Relaxed structures from a DFT study of P on Ru's site at the coherent twin boundary on (111) in Ru (Fm-3m)

They can include metastable forms and reference structures, such as a clean host or a free molecule. Learned potentials proposed many of the starting structures, and made any amorphous part.

A guest at one site (PRu191), relaxed in r2SCAN:
192
Lattice="8.0305 -4.6364 0 0 9.2729 0 0 0 34.8831" pbc="T T T"
Ru 4.014 -2.316 0.041
Ru 6.695 -2.318 0.041
Ru 0 0 0.047
Ru 2.677 -0.001 0.04
Ru 5.354 0 0.047
Ru 1.337 2.319 0.04
Ru 4.016 2.319 0.04
Ru 6.69 2.318 0.041
Ru 0.001 4.634 0.041
Ru 2.677 4.636 0.047
Ru 5.353 4.634 0.041
Ru 1.34 6.957 0.041
Ru 5.354 -3.091 2.24
Ru 8.027 -3.091 2.231
Ru 4.017 -0.776 2.231
Ru 6.687 -0.77 2.228
Ru 2.677 1.545 2.23
Ru 5.357 1.546 2.231
Ru 1.337 3.867 2.231
Ru 4.017 3.867 2.231
Ru 6.697 3.867 2.228
Ru 0 6.182 2.24
Ru 2.677 6.176 2.228
Ru 1.337 8.497 2.231
Ru 5.361 -1.552 4.392
Ru 2.677 -1.528 4.439
Ru 1.347 0.778 4.396
Ru 4.007 0.778 4.396
Ru 6.701 0.77 4.392
Ru 0.015 3.082 4.439
Ru 2.677 3.081 4.396
Ru 5.339 3.082 4.439
Ru 8.024 3.085 4.392
Ru 1.336 5.418 4.392
Ru 4.017 5.418 4.392
Ru 6.683 5.406 4.392
Ru 6.695 -2.314 6.629
Ru 0 0 6.619
Ru 2.677 -0.023 6.587
Ru 5.354 0 6.619
Ru 8.029 -0.004 6.629
Ru 1.318 2.33 6.587
Ru 4.035 2.33 6.587
Ru 6.689 2.322 6.629
Ru 2.677 4.637 6.619
Ru 5.356 4.632 6.629
Ru 1.343 6.955 6.629
Ru 4.01 6.955 6.629
Ru 5.354 -3.091 8.762
Ru 1.331 -0.755 8.762
Ru 4.023 -0.755 8.762
Ru 6.693 -0.773 8.762
Ru 0.012 1.53 8.762
P 2.677 1.545 8.762
Ru 5.342 1.53 8.762
Ru 1.357 3.861 8.762
Ru 3.996 3.861 8.762
Ru 6.691 3.863 8.762
Ru 0 6.182 8.762
Ru 2.677 6.183 8.762
Ru 6.695 -2.314 10.894
Ru 0 0 10.904
Ru 2.677 -0.023 10.937
Ru 5.354 0 10.904
Ru 8.029 -0.004 10.894
Ru 1.318 2.33 10.937
Ru 4.035 2.33 10.937
Ru 6.689 2.322 10.894
Ru 2.677 4.637 10.904
Ru 5.356 4.632 10.894
Ru 1.343 6.955 10.894
Ru 4.01 6.955 10.894
Ru 5.361 -1.552 13.131
Ru 2.677 -1.528 13.084
Ru 1.347 0.778 13.127
Ru 4.007 0.778 13.127
Ru 6.701 0.77 13.131
Ru 0.015 3.082 13.084
Ru 2.677 3.081 13.127
Ru 5.339 3.082 13.084
Ru 8.024 3.085 13.131
Ru 1.336 5.418 13.131
Ru 4.017 5.418 13.131
Ru 6.683 5.406 13.131
Ru 5.354 -3.091 15.283
Ru 8.027 -3.091 15.292
Ru 4.017 -0.776 15.292
Ru 6.687 -0.77 15.295
Ru 2.677 1.545 15.293
Ru 5.357 1.546 15.292
Ru 1.337 3.867 15.292
Ru 4.017 3.867 15.292
Ru 6.697 3.867 15.295
Ru 0 6.182 15.283
Ru 2.677 6.176 15.295
Ru 1.337 8.497 15.292
Ru 4.014 -2.316 17.483
Ru 6.695 -2.318 17.483
Ru 0 0 17.476
Ru 2.677 -0.001 17.483
Ru 5.354 0 17.476
Ru 1.337 2.319 17.483
Ru 4.016 2.319 17.483
Ru 6.69 2.318 17.483
Ru 0.001 4.634 17.483
Ru 2.677 4.636 17.476
Ru 5.353 4.634 17.483
Ru 1.34 6.957 17.483
Ru 6.692 -3.863 19.674
Ru 2.677 -1.546 19.671
Ru 5.354 -1.546 19.674
Ru 1.338 0.772 19.669
Ru 4.016 0.772 19.669
Ru 6.692 0.773 19.674
Ru 0 3.091 19.671
Ru 2.677 3.092 19.669
Ru 5.354 3.091 19.671
Ru 1.338 5.409 19.674
Ru 4.016 5.409 19.674
Ru 0 7.727 19.674
Ru 5.354 -3.091 21.838
Ru 1.339 -0.772 21.839
Ru 4.015 -0.772 21.839
Ru 6.691 -0.772 21.839
Ru 0.001 1.546 21.839
Ru 2.677 1.545 21.845
Ru 5.353 1.546 21.839
Ru 1.338 3.863 21.839
Ru 4.015 3.863 21.839
Ru 6.693 3.864 21.839
Ru 0 6.182 21.838
Ru 2.677 6.181 21.839
Ru 4.016 -2.318 24.065
Ru 6.692 -2.319 24.065
Ru 0 0 24.065
Ru 2.677 0.001 24.064
Ru 5.354 0 24.065
Ru 1.339 2.318 24.064
Ru 4.015 2.318 24.064
Ru 6.693 2.318 24.065
Ru 0 4.637 24.065
Ru 2.677 4.637 24.065
Ru 5.354 4.637 24.065
Ru 1.338 6.954 24.065
Ru 6.693 -3.864 26.203
Ru 2.677 -1.546 26.203
Ru 5.353 -1.545 26.203
Ru 1.338 0.773 26.203
Ru 4.015 0.773 26.203
Ru 6.691 0.773 26.203
Ru 0 3.091 26.203
Ru 2.677 3.091 26.203
Ru 5.354 3.091 26.203
Ru 1.339 5.409 26.203
Ru 4.015 5.409 26.203
Ru 0 7.728 26.203
Ru 4.016 -2.318 28.341
Ru 6.692 -2.319 28.341
Ru 0 0 28.341
Ru 2.677 0.001 28.342
Ru 5.354 0 28.341
Ru 1.339 2.318 28.342
Ru 4.015 2.318 28.342
Ru 6.693 2.318 28.341
Ru 0 4.637 28.341
Ru 2.677 4.637 28.341
Ru 5.354 4.637 28.341
Ru 1.338 6.954 28.341
Ru 5.354 -3.091 30.569
Ru 1.339 -0.772 30.567
Ru 4.015 -0.772 30.567
Ru 6.691 -0.772 30.568
Ru 0.001 1.546 30.567
Ru 2.677 1.545 30.561
Ru 5.353 1.546 30.567
Ru 1.338 3.863 30.567
Ru 4.015 3.863 30.567
Ru 6.693 3.864 30.568
Ru 0 6.182 30.569
Ru 2.677 6.181 30.568
Ru 6.692 -3.863 32.732
Ru 2.677 -1.546 32.735
Ru 5.354 -1.546 32.732
Ru 1.338 0.772 32.737
Ru 4.016 0.772 32.737
Ru 6.692 0.773 32.732
Ru 0 3.091 32.735
Ru 2.677 3.092 32.737
Ru 5.354 3.091 32.735
Ru 1.338 5.409 32.732
Ru 4.016 5.409 32.732
Ru 0 7.727 32.732

A guest at one site (PRu191), relaxed in r2SCAN:
192
Lattice="8.0305 -4.6364 0 0 9.2729 0 0 0 34.8831" pbc="T T T"
Ru 4.015 -2.318 0.04
Ru 6.693 -2.316 0.045
Ru 0 0 0.042
Ru 2.679 -0.002 0.045
Ru 1.338 2.321 0.045
Ru 4.016 2.318 0.04
Ru 6.69 2.318 0.045
Ru 0 4.636 0.04
Ru 5.352 4.635 0.045
Ru 1.341 6.954 0.045
Ru 5.354 0 0.051
Ru 2.677 4.636 0.051
Ru 1.334 -0.77 2.231
Ru 4.02 -0.772 2.228
Ru 6.689 -0.769 2.228
Ru 0 1.54 2.231
Ru 5.352 1.541 2.228
Ru 1.342 3.868 2.228
Ru 4.01 3.865 2.228
Ru 6.697 3.866 2.231
Ru 2.679 6.177 2.228
Ru 5.366 -3.098 2.263
Ru 2.665 1.539 2.263
Ru 0 6.196 2.263
Ru 6.684 -3.859 4.405
Ru 5.353 -1.55 4.399
Ru 2.674 -1.544 4.403
Ru 1.346 0.777 4.405
Ru 4.011 0.775 4.399
Ru 6.697 0.775 4.399
Ru 0 3.088 4.403
Ru 2.677 3.086 4.399
Ru 5.356 3.092 4.403
Ru 1.334 5.411 4.399
Ru 4.019 5.412 4.399
Ru 0 7.718 4.405
Ru 4.014 -2.317 6.629
Ru 6.679 -2.287 6.615
P 0 0 6.561
Ru 2.711 -0.004 6.615
Ru 5.354 0 6.631
Ru 1.352 2.35 6.615
Ru 4.017 2.319 6.629
Ru 6.672 2.291 6.615
Ru 0 4.635 6.629
Ru 2.677 4.636 6.631
Ru 5.32 4.632 6.615
Ru 1.359 6.928 6.615
Ru 1.321 -0.763 8.749
Ru 0 1.525 8.749
Ru 6.709 3.874 8.749
Ru 5.356 -3.092 8.757
Ru 4.016 -0.774 8.766
Ru 6.692 -0.771 8.766
Ru 2.675 1.544 8.757
Ru 5.352 1.545 8.766
Ru 1.338 3.865 8.766
Ru 4.014 3.863 8.766
Ru 0 6.184 8.757
Ru 2.678 6.182 8.766
Ru 4.016 -2.319 10.889
Ru 6.709 -2.308 10.899
Ru 0 0 10.891
Ru 2.678 -0.019 10.899
Ru 5.354 0 10.903
Ru 1.322 2.329 10.899
Ru 4.015 2.318 10.889
Ru 6.675 2.327 10.899
Ru 0 4.637 10.889
Ru 2.677 4.636 10.903
Ru 5.353 4.617 10.899
Ru 1.356 6.964 10.899
Ru 6.689 -3.862 13.125
Ru 5.357 -1.55 13.121
Ru 2.675 -1.545 13.117
Ru 1.342 0.775 13.125
Ru 4.01 0.773 13.121
Ru 6.695 0.778 13.121
Ru 0 3.089 13.117
Ru 2.674 3.086 13.121
Ru 5.355 3.092 13.117
Ru 1.336 5.414 13.121
Ru 4.021 5.409 13.121
Ru 0 7.723 13.125
Ru 5.354 -3.091 15.289
Ru 1.338 -0.773 15.287
Ru 4.015 -0.772 15.292
Ru 6.692 -0.773 15.292
Ru 0 1.545 15.287
Ru 2.677 1.546 15.289
Ru 5.354 1.545 15.292
Ru 1.339 3.863 15.292
Ru 4.015 3.864 15.292
Ru 6.692 3.864 15.287
Ru 0 6.182 15.289
Ru 2.676 6.182 15.292
Ru 4.016 -2.318 17.481
Ru 6.691 -2.318 17.48
Ru 0 0 17.478
Ru 2.678 0 17.48
Ru 5.354 0 17.481
Ru 1.339 2.319 17.48
Ru 4.015 2.318 17.481
Ru 6.692 2.317 17.48
Ru 0 4.637 17.481
Ru 2.677 4.636 17.481
Ru 5.353 4.637 17.48
Ru 1.339 6.954 17.48
Ru 6.693 -3.864 19.672
Ru 2.676 -1.545 19.673
Ru 5.354 -1.546 19.673
Ru 1.338 0.772 19.672
Ru 4.015 0.773 19.673
Ru 6.692 0.773 19.673
Ru 0 3.09 19.673
Ru 2.676 3.091 19.673
Ru 5.354 3.091 19.673
Ru 1.338 5.41 19.673
Ru 4.016 5.409 19.673
Ru 0 7.728 19.672
Ru 5.354 -3.091 21.839
Ru 1.339 -0.773 21.839
Ru 4.015 -0.773 21.839
Ru 6.692 -0.773 21.839
Ru 0 1.547 21.839
Ru 2.676 1.545 21.839
Ru 5.354 1.546 21.839
Ru 1.338 3.864 21.839
Ru 4.015 3.864 21.839
Ru 6.691 3.863 21.839
Ru 0 6.182 21.839
Ru 2.677 6.182 21.839
Ru 4.016 -2.319 24.066
Ru 6.692 -2.319 24.066
Ru 0 0 24.066
Ru 2.677 0.001 24.066
Ru 5.354 0 24.066
Ru 1.339 2.318 24.066
Ru 4.014 2.318 24.066
Ru 6.693 2.318 24.066
Ru 0 4.637 24.066
Ru 2.677 4.636 24.066
Ru 5.354 4.637 24.066
Ru 1.338 6.955 24.066
Ru 6.692 -3.864 26.204
Ru 2.677 -1.545 26.204
Ru 5.354 -1.545 26.205
Ru 1.338 0.773 26.204
Ru 4.016 0.773 26.205
Ru 6.692 0.772 26.205
Ru 0 3.091 26.204
Ru 2.677 3.091 26.205
Ru 5.354 3.091 26.204
Ru 1.339 5.409 26.205
Ru 4.015 5.409 26.205
Ru 0 7.727 26.204
Ru 4.015 -2.318 28.343
Ru 6.692 -2.319 28.342
Ru 0 0 28.341
Ru 2.677 0 28.342
Ru 5.354 0 28.343
Ru 1.339 2.318 28.342
Ru 4.015 2.318 28.343
Ru 6.693 2.318 28.342
Ru 0 4.637 28.343
Ru 2.677 4.636 28.343
Ru 5.354 4.637 28.342
Ru 1.338 6.955 28.342
Ru 5.353 -3.09 30.57
Ru 1.339 -0.773 30.57
Ru 4.015 -0.773 30.569
Ru 6.692 -0.773 30.569
Ru 0 1.546 30.57
Ru 2.678 1.546 30.57
Ru 5.354 1.546 30.569
Ru 1.338 3.863 30.569
Ru 4.015 3.864 30.569
Ru 6.692 3.863 30.57
Ru 0 6.181 30.57
Ru 2.677 6.182 30.569
Ru 6.692 -3.863 32.735
Ru 2.676 -1.545 32.739
Ru 5.354 -1.547 32.735
Ru 1.339 0.773 32.735
Ru 4.014 0.774 32.735
Ru 6.694 0.774 32.735
Ru 0 3.09 32.739
Ru 2.677 3.089 32.735
Ru 5.355 3.092 32.739
Ru 1.337 5.41 32.735
Ru 4.017 5.41 32.735
Ru 0 7.727 32.735

A guest at one site (PRu191), relaxed in r2SCAN:
192
Lattice="8.0305 -4.6364 0 0 9.2729 0 0 0 34.8831" pbc="T T T"
Ru 0.005 0.003 0.04
Ru 2.672 0.003 0.04
Ru 5.362 0 0.037
Ru 8.026 0.007 0.037
Ru 1.338 2.312 0.04
Ru 6.688 2.311 0.037
Ru 2.681 4.643 0.037
Ru 5.345 4.637 0.037
Ru 4.019 6.947 0.037
Ru 6.701 -2.324 0.066
Ru 4.006 2.313 0.066
Ru 1.338 6.965 0.066
Ru 5.358 -3.086 2.232
Ru 8.018 -3.084 2.211
Ru 4.011 -0.77 2.242
Ru 6.69 -0.778 2.232
Ru 2.69 1.553 2.211
Ru 5.35 1.55 2.232
Ru 1.338 3.859 2.242
Ru 4.017 3.858 2.232
Ru 6.697 3.866 2.242
Ru 0.006 6.183 2.232
Ru 2.671 6.183 2.232
Ru 1.338 8.485 2.211
P 1.338 0.773 4.308
Ru 5.354 -1.546 4.401
Ru 8.022 -1.532 4.403
Ru 4.032 0.773 4.403
Ru 6.692 0.773 4.393
Ru 2.685 3.105 4.403
Ru 5.353 3.091 4.401
Ru 8.023 3.077 4.403
Ru 1.338 5.409 4.401
Ru 4.015 5.409 4.393
Ru 6.676 5.41 4.403
Ru 2.685 7.713 4.403
Ru 4.017 -2.306 6.625
Ru 6.696 -2.32 6.624
Ru 2.695 -0.01 6.638
Ru 5.344 -0.008 6.625
Ru 1.338 2.339 6.638
Ru 4.012 2.316 6.624
Ru 6.69 2.33 6.625
Ru 0.011 4.632 6.625
Ru 2.665 4.632 6.625
Ru 5.363 4.629 6.625
Ru 8.012 4.626 6.638
Ru 1.338 6.959 6.624
Ru 4.007 -0.768 8.74
Ru 1.338 3.854 8.74
Ru 6.701 3.869 8.74
Ru 5.352 -3.089 8.764
Ru 1.338 -0.773 8.766
Ru 6.69 -0.772 8.764
Ru 0 1.545 8.766
Ru 2.677 1.545 8.766
Ru 5.356 1.547 8.764
Ru 4.018 3.864 8.764
Ru 0.001 6.179 8.764
Ru 2.676 6.179 8.764
Ru 6.692 -2.318 10.893
Ru 0.003 0.002 10.907
Ru 2.674 0.002 10.907
Ru 5.352 0.002 10.897
Ru 8.029 -0.002 10.897
Ru 1.338 2.315 10.907
Ru 4.015 2.318 10.893
Ru 6.695 2.318 10.897
Ru 2.678 4.634 10.897
Ru 5.355 4.639 10.897
Ru 1.338 6.955 10.893
Ru 4.013 6.955 10.897
Ru 2.679 -1.545 13.126
Ru 5.352 -1.544 13.125
Ru 1.338 0.773 13.122
Ru 4.016 0.771 13.126
Ru 6.692 0.773 13.119
Ru 0.001 3.092 13.126
Ru 2.676 3.092 13.126
Ru 5.356 3.092 13.125
Ru 8.029 3.091 13.126
Ru 1.338 5.407 13.125
Ru 4.015 5.409 13.119
Ru 6.691 5.407 13.126
Ru 5.354 -3.091 15.291
Ru 8.029 -3.09 15.292
Ru 4.015 -0.773 15.288
Ru 6.692 -0.773 15.291
Ru 2.678 1.546 15.292
Ru 5.354 1.546 15.291
Ru 1.338 3.863 15.288
Ru 4.015 3.864 15.291
Ru 6.692 3.864 15.288
Ru 0 6.182 15.291
Ru 2.677 6.182 15.291
Ru 1.338 8.499 15.292
Ru 4.015 -2.319 17.482
Ru 6.692 -2.318 17.482
Ru 0 0 17.482
Ru 2.676 0 17.482
Ru 5.354 0.001 17.482
Ru 1.338 2.318 17.482
Ru 4.016 2.318 17.482
Ru 6.693 2.318 17.482
Ru -0.001 4.636 17.482
Ru 2.677 4.636 17.482
Ru 5.353 4.637 17.482
Ru 1.338 6.954 17.482
Ru 6.692 -3.864 19.673
Ru 2.677 -1.546 19.673
Ru 5.354 -1.545 19.673
Ru 1.338 0.773 19.674
Ru 4.016 0.772 19.673
Ru 6.692 0.773 19.673
Ru 0 3.091 19.673
Ru 2.677 3.091 19.673
Ru 5.354 3.091 19.673
Ru 1.338 5.409 19.673
Ru 4.015 5.409 19.673
Ru -0.001 7.727 19.673
Ru 5.354 -3.091 21.84
Ru 1.338 -0.773 21.84
Ru 4.015 -0.773 21.84
Ru 6.692 -0.773 21.84
Ru 0 1.546 21.84
Ru 2.677 1.546 21.84
Ru 5.353 1.546 21.84
Ru 1.338 3.864 21.84
Ru 4.015 3.863 21.84
Ru 6.692 3.864 21.84
Ru 0.001 6.182 21.84
Ru 2.676 6.182 21.84
Ru 4.015 -2.318 24.066
Ru 6.692 -2.318 24.066
Ru 0 0 24.066
Ru 2.677 0 24.066
Ru 5.354 0 24.066
Ru 1.338 2.318 24.066
Ru 4.016 2.318 24.066
Ru 6.693 2.318 24.066
Ru 0 4.636 24.066
Ru 2.677 4.636 24.066
Ru 5.354 4.637 24.066
Ru 1.338 6.954 24.066
Ru 6.692 -3.863 26.204
Ru 2.676 -1.545 26.204
Ru 5.354 -1.546 26.204
Ru 1.338 0.773 26.203
Ru 4.015 0.773 26.204
Ru 6.692 0.773 26.204
Ru 0 3.091 26.204
Ru 2.677 3.091 26.204
Ru 5.353 3.091 26.204
Ru 1.338 5.41 26.204
Ru 4.015 5.409 26.204
Ru 0 7.727 26.204
Ru 4.015 -2.318 28.341
Ru 6.691 -2.317 28.344
Ru 2.679 -0.001 28.344
Ru 5.353 0 28.341
Ru 1.338 2.32 28.344
Ru 4.017 2.319 28.344
Ru 6.692 2.319 28.341
Ru 0 4.636 28.341
Ru 2.676 4.636 28.341
Ru 5.354 4.636 28.341
Ru 8.029 4.635 28.344
Ru 1.338 6.953 28.344
Ru 5.355 -3.091 30.568
Ru 1.338 -0.772 30.566
Ru 4.014 -0.772 30.57
Ru 6.693 -0.774 30.568
Ru 0 1.545 30.566
Ru 2.676 1.545 30.566
Ru 5.353 1.545 30.568
Ru 1.338 3.862 30.57
Ru 4.015 3.863 30.568
Ru 6.693 3.864 30.57
Ru 0 6.183 30.568
Ru 2.676 6.183 30.568
Ru 2.679 -1.547 32.733
Ru 5.352 -1.544 32.731
Ru 1.338 0.773 32.734
Ru 4.017 0.771 32.733
Ru 6.692 0.773 32.742
Ru 0 3.094 32.733
Ru 2.677 3.094 32.733
Ru 5.356 3.092 32.731
Ru 8.028 3.09 32.733
Ru 1.338 5.407 32.731
Ru 4.015 5.409 32.742
Ru 6.69 5.408 32.733

A guest at one site (PRu191), relaxed in r2SCAN:
192
Lattice="8.0305 -4.6364 0 0 9.2729 0 0 0 34.8831" pbc="T T T"
Ru 6.695 -2.315 0.04
Ru 0.004 0.002 0.045
Ru 2.677 -0.01 0.031
Ru 5.35 0.002 0.045
Ru 8.03 -0.004 0.04
Ru 1.33 2.323 0.031
Ru 4.024 2.323 0.031
Ru 6.689 2.321 0.04
Ru 2.677 4.632 0.045
Ru 5.355 4.632 0.04
Ru 1.342 6.956 0.04
Ru 4.011 6.956 0.04
Ru 5.354 -3.091 2.231
Ru 8.011 -3.09 2.231
Ru 4.025 -0.79 2.231
Ru 6.691 -0.772 2.232
Ru 5.374 1.546 2.231
Ru 1.328 3.881 2.231
Ru 4.026 3.881 2.231
Ru 6.693 3.864 2.232
Ru 0 6.182 2.231
Ru 2.677 6.181 2.232
Ru 1.329 8.483 2.231
P 2.677 1.545 2.252
Ru 2.677 -1.542 4.391
Ru 5.355 -1.541 4.399
Ru 1.331 0.768 4.413
Ru 4.023 0.768 4.413
Ru 6.689 0.769 4.399
Ru 0.003 3.089 4.391
Ru 2.677 3.1 4.413
Ru 5.351 3.089 4.391
Ru 8.029 3.095 4.399
Ru 1.343 5.408 4.399
Ru 4.011 5.408 4.399
Ru 6.695 5.406 4.399
Ru 6.684 -2.32 6.628
Ru 0.014 0.008 6.587
Ru 2.677 0.006 6.624
Ru 5.34 0.008 6.587
Ru 8.028 0.008 6.628
Ru 1.343 2.315 6.624
Ru 4.01 2.315 6.624
Ru 6.7 2.317 6.628
Ru 2.677 4.621 6.587
Ru 5.357 4.644 6.628
Ru 1.333 6.948 6.628
Ru 4.021 6.948 6.628
Ru 5.354 -3.091 8.755
Ru 1.336 -0.772 8.758
Ru 4.017 -0.772 8.758
Ru 6.691 -0.772 8.761
Ru 0 1.543 8.758
Ru 2.677 1.545 8.761
Ru 5.354 1.543 8.758
Ru 1.34 3.865 8.758
Ru 4.013 3.865 8.758
Ru 6.693 3.864 8.761
Ru 0 6.182 8.755
Ru 2.677 6.181 8.761
Ru 4.011 -2.315 10.901
Ru 6.697 -2.316 10.901
Ru 2.677 -0.006 10.896
Ru 5.355 -0.001 10.892
Ru 1.334 2.321 10.896
Ru 4.02 2.321 10.896
Ru 6.687 2.32 10.901
Ru 0.001 4.631 10.901
Ru 2.677 4.638 10.892
Ru 5.353 4.631 10.901
Ru 8.03 4.636 10.892
Ru 1.343 6.958 10.901
Ru 6.691 -3.863 13.124
Ru 2.677 -1.545 13.121
Ru 5.353 -1.547 13.124
Ru 1.34 0.774 13.124
Ru 4.014 0.774 13.124
Ru 6.693 0.774 13.124
Ru 0.001 3.091 13.121
Ru 2.677 3.089 13.124
Ru 5.353 3.091 13.121
Ru 1.337 5.41 13.124
Ru 4.017 5.41 13.124
Ru 0 7.726 13.124
Ru 5.354 -3.091 15.288
Ru 1.338 -0.773 15.291
Ru 4.016 -0.773 15.291
Ru 6.692 -0.773 15.291
Ru 0 1.545 15.291
Ru 2.677 1.545 15.287
Ru 5.354 1.545 15.291
Ru 1.339 3.864 15.291
Ru 4.015 3.864 15.291
Ru 6.692 3.864 15.291
Ru 0 6.182 15.288
Ru 2.677 6.182 15.291
Ru 4.015 -2.318 17.482
Ru 6.692 -2.318 17.482
Ru 0 0 17.481
Ru 2.677 0 17.482
Ru 5.354 0 17.481
Ru 1.339 2.318 17.482
Ru 4.015 2.318 17.482
Ru 6.692 2.318 17.482
Ru 0 4.637 17.482
Ru 2.677 4.637 17.481
Ru 5.354 4.637 17.482
Ru 1.338 6.955 17.482
Ru 6.692 -3.864 19.673
Ru 2.677 -1.546 19.674
Ru 5.354 -1.545 19.673
Ru 1.338 0.773 19.673
Ru 4.015 0.773 19.673
Ru 6.692 0.773 19.673
Ru 0 3.091 19.674
Ru 2.677 3.091 19.673
Ru 5.354 3.091 19.674
Ru 1.339 5.409 19.673
Ru 4.015 5.409 19.673
Ru 0 7.728 19.673
Ru 5.354 -3.091 21.84
Ru 1.339 -0.773 21.84
Ru 4.015 -0.773 21.84
Ru 6.692 -0.773 21.84
Ru 0 1.546 21.84
Ru 2.677 1.545 21.841
Ru 5.353 1.546 21.84
Ru 1.338 3.863 21.84
Ru 4.015 3.863 21.84
Ru 6.692 3.864 21.84
Ru 0 6.182 21.84
Ru 2.677 6.182 21.84
Ru 4.016 -2.319 24.066
Ru 6.692 -2.318 24.066
Ru 0 0 24.067
Ru 2.677 0 24.067
Ru 5.353 0 24.067
Ru 1.339 2.318 24.067
Ru 4.015 2.318 24.067
Ru 6.693 2.318 24.066
Ru 0 4.637 24.066
Ru 2.677 4.636 24.067
Ru 5.354 4.637 24.066
Ru 1.338 6.954 24.066
Ru 6.693 -3.864 26.204
Ru 2.677 -1.546 26.205
Ru 5.354 -1.545 26.204
Ru 1.338 0.773 26.206
Ru 4.016 0.773 26.206
Ru 6.692 0.773 26.204
Ru -0.001 3.091 26.205
Ru 2.677 3.091 26.206
Ru 5.354 3.091 26.205
Ru 1.339 5.409 26.204
Ru 4.015 5.409 26.204
Ru 0 7.728 26.204
Ru 4.013 -2.317 28.342
Ru 6.695 -2.317 28.342
Ru 0.001 0 28.348
Ru 2.677 -0.002 28.342
Ru 5.353 0 28.348
Ru 1.337 2.319 28.342
Ru 4.017 2.319 28.342
Ru 6.69 2.319 28.342
Ru 0 4.634 28.342
Ru 2.677 4.636 28.348
Ru 5.354 4.634 28.342
Ru 1.341 6.956 28.342
Ru 5.354 -3.091 30.575
Ru 8.028 -3.093 30.568
Ru 4.018 -0.774 30.568
Ru 6.69 -0.772 30.565
Ru 2.677 1.545 30.566
Ru 5.356 1.544 30.568
Ru 1.339 3.866 30.568
Ru 4.015 3.866 30.568
Ru 6.694 3.865 30.565
Ru 0 6.182 30.575
Ru 2.677 6.18 30.565
Ru 1.336 8.499 30.568
Ru 5.357 -1.551 32.73
Ru 1.343 0.775 32.731
Ru 4.011 0.775 32.731
Ru 6.699 0.773 32.73
Ru 2.677 3.086 32.731
Ru 8.027 3.085 32.73
Ru 1.335 5.415 32.73
Ru 4.019 5.415 32.73
Ru 6.686 5.409 32.73
Ru 2.677 -1.528 32.767
Ru 0.015 3.082 32.767
Ru 5.338 3.082 32.767
